Relaxed structures: In0.6875Ga0.3125As/In0.3125Al0.6875As0.625Sb0.375 on In0.75Al0.25As(001)

Each layer is strained to the substrate's lattice, and an alloy is one quasirandom cell.

Bulk In0.3125Al0.6875As0.625Sb0.375, strained in its (001) plane (11 Al, 10 As, 5 In and 6 Sb atoms), relaxed in r2SCAN+rVV10:
32
Lattice="8.4584 0 0 0 8.4584 0 0 0 11.9223" pbc="T T T"
Al 4.205 4.365 0.535
Al 0.026 4.238 0.674
Al 4.211 8.323 0.75
In 0.017 8.429 0.85
Sb 6.311 4.262 2.101
Sb 2.149 4.356 2.196
As 6.21 8.404 2.212
As 2.246 8.314 2.301
In 2.212 2.053 3.745
In 6.238 2.055 3.753
Al 2.127 6.407 3.879
In 6.351 6.383 3.875
As 4.137 6.263 5.302
Sb 8.457 2.092 5.424
As 4.224 2.21 5.388
As 0.102 6.375 5.364
Al 4.212 4.259 6.743
Al 0.018 4.359 6.83
In 4.216 8.445 6.769
Al 0.016 8.335 6.872
As 6.302 4.283 8.142
As 2.156 4.269 8.169
As 6.407 8.416 8.24
As 2.051 8.425 8.264
Al 2.125 2.126 9.49
Al 6.332 2.128 9.488
Al 2.223 6.34 9.595
Al 6.23 6.341 9.592
Sb 0.009 2.154 11.039
Sb 8.456 6.29 11.012
Sb 4.218 2.069 11.102
As 4.224 6.397 11.062

A superlattice of the two layers (15 Al, 39 As, 6 Ga, 27 In and 9 Sb atoms), relaxed in r2SCAN:
96
Lattice="8.4584 0 0 0 8.4584 0 0 0 35.6461" pbc="T T T"
In 0.033 4.336 0.686
In 4.202 4.253 0.682
Ga 4.203 8.439 0.765
In 0.027 8.394 0.856
As 6.344 4.255 2.176
As 6.213 8.441 2.205
As 2.12 4.247 2.251
As 2.249 8.448 2.272
In 6.306 2.138 3.728
In 6.285 6.327 3.746
In 2.153 2.135 3.788
In 2.177 6.329 3.814
As 8.433 6.348 5.223
As 8.443 2.115 5.253
As 4.246 2.234 5.374
As 4.263 6.238 5.385
In 4.255 0.001 6.783
Ga 4.254 4.244 6.817
In 8.429 4.25 6.785
In 8.425 8.443 6.766
As 2.213 4.324 8.201
As 6.346 0.005 8.348
As 6.241 4.227 8.293
As 2.106 8.365 8.255
In 2.141 2.123 9.648
Ga 2.147 6.34 9.635
Ga 6.314 6.342 9.646
Ga 6.308 2.117 9.656
As -0.001 6.306 10.928
As 8.354 2.149 11.006
As 4.233 6.426 11.026
As 4.325 2.025 11.107
In 4.255 4.245 12.514
Ga 4.258 8.437 12.482
In 8.431 8.44 12.459
In 8.426 4.246 12.557
As 2.212 0.002 13.864
As 6.247 8.445 13.939
As 2.132 4.217 14.024
As 6.318 4.227 14.1
In 2.166 2.055 15.499
In 2.153 6.391 15.472
In 6.3 6.389 15.548
In 6.286 2.056 15.567
As 0.026 2.114 17.014
As 0.02 6.324 16.988
As 4.202 6.395 17.112
As 4.192 2.047 17.179
Al 0.036 4.23 18.261
Al 4.192 4.253 18.349
In 0.026 8.434 18.575
Al 4.199 8.411 18.562
Sb 6.371 4.242 19.783
Sb 2.084 4.34 19.905
As 6.231 8.428 19.946
As 2.223 8.337 20.055
In 2.177 2.069 21.48
In 6.277 2.072 21.474
In 6.356 6.37 21.55
Al 2.115 6.4 21.575
As 4.14 6.256 22.972
As 4.23 2.213 23.066
As 0.095 6.372 23.051
Sb 8.454 2.092 23.169
Al 4.215 4.26 24.412
In 4.221 8.442 24.441
Al 0.017 4.37 24.516
Al 0.014 8.319 24.564
As 2.159 4.271 25.824
As 6.303 4.286 25.799
As 2.052 8.419 25.937
As 6.411 8.411 25.918
Al 2.12 2.135 27.138
Al 6.343 2.139 27.137
Al 2.219 6.326 27.248
Al 6.239 6.326 27.244
Sb 4.222 2.08 28.72
Sb 0.012 2.192 28.693
Sb 0 6.25 28.67
As 4.228 6.382 28.678
Al 4.213 4.366 30.077
Al 4.218 8.318 30.238
Al 0.03 4.237 30.316
In 0.02 8.432 30.355
Sb 6.271 4.261 31.697
As 6.205 8.393 31.678
Sb 2.206 4.361 31.784
As 2.262 8.306 31.757
In 2.281 1.997 33.24
In 6.158 1.991 33.264
In 6.311 6.44 33.406
Al 2.172 6.474 33.397
Sb 8.457 2.07 34.774
As 0.116 6.433 34.766
As 4.135 6.482 34.902
As 4.21 1.984 34.987
